Relaxed crystal structures

LiFeAl2 (Fm-3m), relaxed in r2SCAN:
{"group": "Fm-3m", "cell": {"a": 5.966}, "sites": [["Li", "4a", 0, 0, 0], ["Al", "8c", 0.25, 0.25, 0.25], ["Fe", "4b", 0.5, 0.5, 0.5]]}

LiOsAl2 (Fm-3m), relaxed in r2SCAN:
{"group": "Fm-3m", "cell": {"a": 6.008}, "sites": [["Li", "4a", 0, 0, 0], ["Al", "8c", 0.25, 0.25, 0.25], ["Os", "4b", 0.5, 0.5, 0.5]]}

Li2CoSi (F-43m), relaxed in r2SCAN:
{"group": "F-43m", "cell": {"a": 5.657}, "sites": [["Li", "4b", 0.5, 0.5, 0.5], ["Li", "4d", 0.75, 0.75, 0.75], ["Si", "4a", 0, 0, 0], ["Co", "4c", 0.25, 0.25, 0.25]]}

LiOsAl2 (P4/mmm), relaxed in r2SCAN:
{"group": "P4/mmm", "cell": {"a": 3.106, "c": 5.802}, "sites": [["Os", "1a", 0, 0, 0], ["Li", "1b", 0, 0, 0.5], ["Al", "2h", 0.5, 0.5, 0.2343]]}

LiPtBe2 (Fm-3m), relaxed in PBE:
{"group": "Fm-3m", "cell": {"a": 5.557}, "sites": [["Li", "4a", 0, 0, 0], ["Be", "8c", 0.25, 0.25, 0.25], ["Pt", "4b", 0.5, 0.5, 0.5]]}

LiRhBeAl (F-43m), relaxed in PBE:
{"group": "F-43m", "cell": {"a": 5.8}, "sites": [["Li", "4a", 0, 0, 0], ["Be", "4c", 0.25, 0.25, 0.25], ["Al", "4d", 0.75, 0.75, 0.75], ["Rh", "4b", 0.5, 0.5, 0.5]]}

LiPtBe2 (Fm-3m), relaxed in r2SCAN:
{"group": "Fm-3m", "cell": {"a": 5.536}, "sites": [["Li", "4a", 0, 0, 0], ["Be", "8c", 0.25, 0.25, 0.25], ["Pt", "4b", 0.5, 0.5, 0.5]]}

LiPtBe2 (F-43m), relaxed in r2SCAN:
{"group": "F-43m", "cell": {"a": 5.521}, "sites": [["Li", "4a", 0, 0, 0], ["Pt", "4c", 0.25, 0.25, 0.25], ["Be", "4b", 0.5, 0.5, 0.5], ["Be", "4d", 0.75, 0.75, 0.75]]}

LiFeAl2 (P4/mmm), relaxed in r2SCAN:
{"group": "P4/mmm", "cell": {"a": 2.998, "c": 5.988}, "sites": [["Fe", "1a", 0, 0, 0], ["Li", "1b", 0, 0, 0.5], ["Al", "2h", 0.5, 0.5, 0.2246]]}

LiCoBeAl (P4mm), relaxed in r2SCAN:
{"group": "P4mm", "cell": {"a": 2.702, "c": 6.457}, "sites": [["Co", "1a", 0, 0, 0], ["Be", "1b", 0.5, 0.5, 0.1615], ["Li", "1a", 0, 0, 0.4344], ["Al", "1b", 0.5, 0.5, 0.7609]]}

Li2CuBe (F-43m), relaxed in r2SCAN:
{"group": "F-43m", "cell": {"a": 5.704}, "sites": [["Li", "4b", 0.5, 0.5, 0.5], ["Li", "4d", 0.75, 0.75, 0.75], ["Be", "4a", 0, 0, 0], ["Cu", "4c", 0.25, 0.25, 0.25]]}

Li3Zn (Fm-3m), relaxed in r2SCAN:
{"group": "Fm-3m", "cell": {"a": 6.397}, "sites": [["Zn", "4a", 0, 0, 0], ["Li", "4b", 0.5, 0.5, 0.5], ["Li", "8c", 0.25, 0.25, 0.25]]}
